Relaxed crystal structures

Rb2(N3)Br (P4/mbm), relaxed in r2SCAN+rVV10:
{"group": "P4/mbm", "cell": {"a": 6.026, "c": 7.656}, "sites": [["Rb", "4e", 0, 0, 0.248], ["N", "2c", 0, 0.5, 0.5], ["N", "4h", 0.138, 0.638, 0.5], ["Br", "2d", 0, 0.5, 0]]}

RbBr3 (I4/mcm), relaxed in r2SCAN+rVV10:
{"group": "I4/mcm", "cell": {"a": 8.3, "c": 8.293}, "sites": [["Rb", "4a", 0, 0, 0.25], ["Br", "4d", 0, 0.5, 0], ["Br", "8h", 0.2184, 0.7184, 0]]}

RbBr7 (R-3m), relaxed in r2SCAN+rVV10:
{"group": "R-3m", "cell": {"a": 10.485, "c": 8.937}, "sites": [["Rb", "3b", 0, 0, 0.5], ["Br", "3a", 0, 0, 0], ["Br", "18h", 0.1263, -0.1263, 0.2274]]}

RbBr7 (Cm), relaxed in r2SCAN+rVV10:
{"group": "Cm", "cell": {"a": 8.64, "b": 10.494, "c": 6.735, "beta": 109.59}, "sites": [["Rb", "2a", 0, 0, 0], ["Br", "2a", 0.1457, 0, 0.534], ["Br", "2a", 0.4738, 0, 0.5616], ["Br", "2a", 0.8517, 0, 0.4649], ["Br", "4b", 0.1566, 0.3177, 0.8604], ["Br", "4b", 0.3359, 0.1899, 0.14]]}

RbBr5 (P4/nbm), relaxed in r2SCAN:
{"group": "P4/nbm", "origin": 1, "cell": {"a": 8.154, "c": 6.199}, "sites": [["Rb", "2a", 0, 0, 0], ["Br", "2c", 0, 0.5, 0], ["Br", "8m", 0.1879, 0.6879, 0.343]]}

RbBr5 (P4bm), relaxed in r2SCAN+rVV10:
{"group": "P4bm", "cell": {"a": 7.922, "c": 6.291}, "sites": [["Rb", "2a", 0, 0, 0], ["Br", "2b", 0, 0.5, 0.0015], ["Br", "4c", 0.1709, 0.6709, 0.3361], ["Br", "4c", 0.2932, 0.7932, 0.6533]]}

RbBr3 (P6222), relaxed in r2SCAN:
{"group": "P6_222", "cell": {"a": 7.192, "c": 10.401}, "sites": [["Rb", "3c", 0.5, 0, 0], ["Br", "3a", 0, 0, 0], ["Br", "6i", 0.2049, 0.4098, 0]]}
